Relaxed point defects in Y3Al3Si2Ni (P-62m)

Each is one defect in a periodic cell, named by the atoms that it adds and removes. Nearby atoms may have rearranged, and its site needn't be the most stable one. Unless it was free, the lattice is the bulk crystal's, which may come from another functional.

One Y vacancy (Al18Ni6Si12Y17), relaxed in r2SCAN:
53
Lattice="6.8479 0 -8.3392 -3.424 5.9305 -8.3392 3.424 5.9305 8.3392" pbc="T T T"
Ni 3.403 5.93 -14.596
Al 5.058 5.93 -12.557
Al 2.637 4.565 -12.512
Al 2.637 7.296 -12.512
Y 0.626 5.93 -10.458
Y 4.822 3.529 -10.429
Ni 3.398 5.93 -10.396
Y 4.822 8.332 -10.429
Al 6.062 1.369 -8.34
Si 3.428 1.982 -8.343
Si -0.001 3.98 -8.316
Al 2.602 4.56 -8.272
Al -1.793 5.93 -8.297
Al 4.989 5.93 -8.33
Al 2.602 7.301 -8.272
Si -0.001 7.881 -8.316
Si 3.428 9.879 -8.343
Al 6.062 10.492 -8.34
Y 1.381 2.476 -6.258
Y 4.827 3.507 -6.256
Ni 3.471 5.93 -6.254
Y 7.495 5.93 -6.254
Y 4.827 8.354 -6.256
Y 1.381 9.385 -6.258
Si 3.424 1.982 -4.175
Si 6.851 3.945 -4.172
Si 0.006 3.98 -4.191
Al 2.605 4.558 -4.237
Al 4.99 5.93 -4.176
Al 2.605 7.303 -4.237
Si 0.006 7.881 -4.191
Si 6.851 7.916 -4.172
Si 3.424 9.879 -4.175
Y 1.401 2.416 -2.091
Y 4.815 3.505 -2.075
Ni 3.42 5.93 -2.114
Y 7.482 5.93 -2.09
Y 4.815 8.356 -2.075
Y 1.401 9.445 -2.091
Y 0.639 5.93 -2.045
Si 0.007 3.943 0.006
Al 2.641 4.547 -0.003
Al 5.009 5.93 0.017
Al 2.641 7.314 -0.003
Si 0.007 7.918 0.006
Y 1.42 2.383 2.09
Ni 3.441 5.93 2.085
Y 7.472 5.93 2.083
Y 1.42 9.478 2.09
Al 5.009 5.93 4.149
Al 2.641 4.546 4.174
Al 2.641 7.315 4.174
Ni 3.427 5.93 6.257

One Ni vacancy (Al18Ni5Si12Y18), relaxed in r2SCAN:
53
Lattice="6.8479 0 -8.3392 -3.424 5.9305 -8.3392 3.424 5.9305 8.3392" pbc="T T T"
Al 2.626 4.549 -12.453
Al 5.019 5.93 -12.453
Al 2.626 7.312 -12.453
Y 4.813 3.525 -10.44
Y 0.647 5.93 -10.44
Y 4.813 8.336 -10.44
Ni 3.424 5.93 -10.342
Al 6.05 1.382 -8.398
Al -1.829 5.93 -8.398
Al 6.05 10.479 -8.398
Si 3.43 1.974 -8.338
Si 6.847 3.947 -8.338
Si -0.006 3.958 -8.338
Al 2.626 4.548 -8.334
Al 5.021 5.93 -8.334
Al 2.626 7.313 -8.334
Si -0.006 7.903 -8.338
Si 6.847 7.914 -8.338
Si 3.43 9.887 -8.338
Y 1.399 2.423 -6.259
Y 4.825 3.505 -6.252
Y 0.623 5.93 -6.252
Y 7.474 5.93 -6.259
Y 4.825 8.356 -6.252
Y 1.399 9.438 -6.259
Ni 3.424 5.93 -6.248
Si 3.427 1.982 -4.171
Si 0.004 3.959 -4.171
Si 6.842 3.954 -4.171
Al 2.626 4.549 -4.165
Al 5.019 5.93 -4.165
Al 2.626 7.312 -4.165
Si 0.004 7.902 -4.171
Si 6.842 7.907 -4.171
Si 3.427 9.878 -4.171
Y 1.388 2.404 -2.09
Y 4.809 3.532 -2.063
Y 0.655 5.93 -2.063
Ni 3.424 5.93 -2.079
Y 7.496 5.93 -2.09
Y 4.809 8.329 -2.063
Y 1.388 9.457 -2.09
Al 2.62 4.539 0.028
Al 5.031 5.93 0.028
Al 2.62 7.322 0.028
Y 1.302 2.255 2.09
Ni 3.424 5.93 2.08
Y 7.668 5.93 2.09
Y 1.302 9.606 2.09
Al 2.62 4.538 4.137
Al 5.032 5.93 4.137
Al 2.62 7.323 4.137
Ni 3.424 5.93 6.165

One Al vacancy (Al17Ni6Si12Y18), relaxed in r2SCAN:
53
Lattice="6.8479 0 -8.3392 -3.424 5.9305 -8.3392 3.424 5.9305 8.3392" pbc="T T T"
Ni 3.274 5.93 -14.495
Al 2.61 4.556 -12.477
Al 5.007 5.93 -12.532
Al 2.61 7.305 -12.477
Y 4.83 3.507 -10.423
Ni 3.421 5.93 -10.414
Y 4.83 8.354 -10.423
Y 0.591 5.93 -10.345
Al 6.079 1.318 -8.337
Al 2.634 4.544 -8.333
Al 4.994 5.93 -8.332
Al 2.634 7.317 -8.333
Al 6.079 10.543 -8.337
Y 4.824 3.495 -6.251
Y 0.609 5.93 -6.297
Y 7.491 5.93 -6.265
Y 4.824 8.366 -6.251
Y 1.414 2.401 -6.236
Ni 3.423 5.93 -6.248
Y 1.414 9.46 -6.236
Si 6.857 3.935 -4.191
Si 0.014 3.953 -4.166
Al 2.629 4.551 -4.164
Al 5.008 5.93 -4.187
Al 2.629 7.31 -4.164
Si 0.014 7.908 -4.166
Si 6.857 7.926 -4.191
Si 3.424 1.979 -4.143
Si 3.424 9.882 -4.143
Y 1.395 2.367 -2.07
Y 4.838 3.529 -2.096
Y 0.647 5.93 -2.08
Ni 3.441 5.93 -2.078
Y 7.473 5.93 -2.115
Y 4.838 8.332 -2.096
Y 1.395 9.494 -2.07
Si 3.479 2.049 0.007
Si 0.029 3.928 0.004
Si 6.884 3.978 -0.001
Al 2.65 4.556 0.001
Al 5.046 5.93 -0.002
Al 2.65 7.305 0.001
Si 0.029 7.933 0.004
Si 6.884 7.883 -0.001
Si 3.479 9.812 0.007
Y 1.401 2.352 2.078
Ni 3.445 5.93 2.07
Y 7.465 5.93 2.112
Y 1.401 9.509 2.078
Al 2.617 4.544 4.142
Al 2.617 7.317 4.142
Al 5.004 5.93 4.22
Ni 3.285 5.93 6.163

One Si vacancy (Al18Ni6Si11Y18), relaxed in r2SCAN:
53
Lattice="6.8479 0 -8.3392 -3.424 5.9305 -8.3392 3.424 5.9305 8.3392" pbc="T T T"
Ni 3.428 5.904 -14.576
Al 2.641 4.551 -12.5
Al 5.007 5.935 -12.503
Al 2.63 7.31 -12.53
Y 4.826 3.521 -10.379
Y 0.639 5.941 -10.425
Ni 3.4 5.939 -10.447
Y 4.807 8.361 -10.447
Al 6.024 1.316 -8.344
Al 2.62 4.559 -8.341
Al -1.834 5.92 -8.341
Al 4.975 5.986 -8.344
Al 2.65 7.313 -8.34
Si 6.835 7.907 -8.341
Al 6.038 10.499 -8.34
Y 4.818 3.524 -6.303
Y 7.491 5.926 -6.303
Y 1.393 2.416 -6.241
Y 0.635 5.928 -6.241
Ni 3.399 5.94 -6.237
Y 4.817 8.358 -6.248
Y 1.406 9.441 -6.248
Si 3.421 1.994 -4.171
Si 6.848 3.954 -4.236
Al 2.637 4.557 -4.164
Al 5.016 5.929 -4.191
Al 2.62 7.298 -4.16
Si -0.013 7.896 -4.171
Si 6.865 7.901 -4.171
Si 3.424 9.884 -4.158
Si 0 3.954 -4.121
Y 4.837 3.518 -2.108
Ni 3.443 5.947 -2.108
Y 7.476 5.913 -2.108
Y 4.826 8.337 -2.086
Y 1.384 9.443 -2.086
Y 1.386 2.419 -2.04
Y 0.636 5.921 -2.04
Si 3.43 1.988 -0.002
Si 6.848 3.954 -0.003
Al 2.696 4.559 -0.004
Al 5.008 5.91 0
Al 2.639 7.312 -0.002
Si 6.854 7.896 -0.002
Si 3.424 9.884 -0.003
Y 1.387 2.41 2.036
Ni 3.444 5.948 2.102
Y 7.473 5.923 2.091
Y 1.396 9.447 2.098
Al 2.627 4.553 4.148
Al 5.01 5.943 4.179
Al 2.628 7.299 4.176
Ni 3.428 5.905 6.231
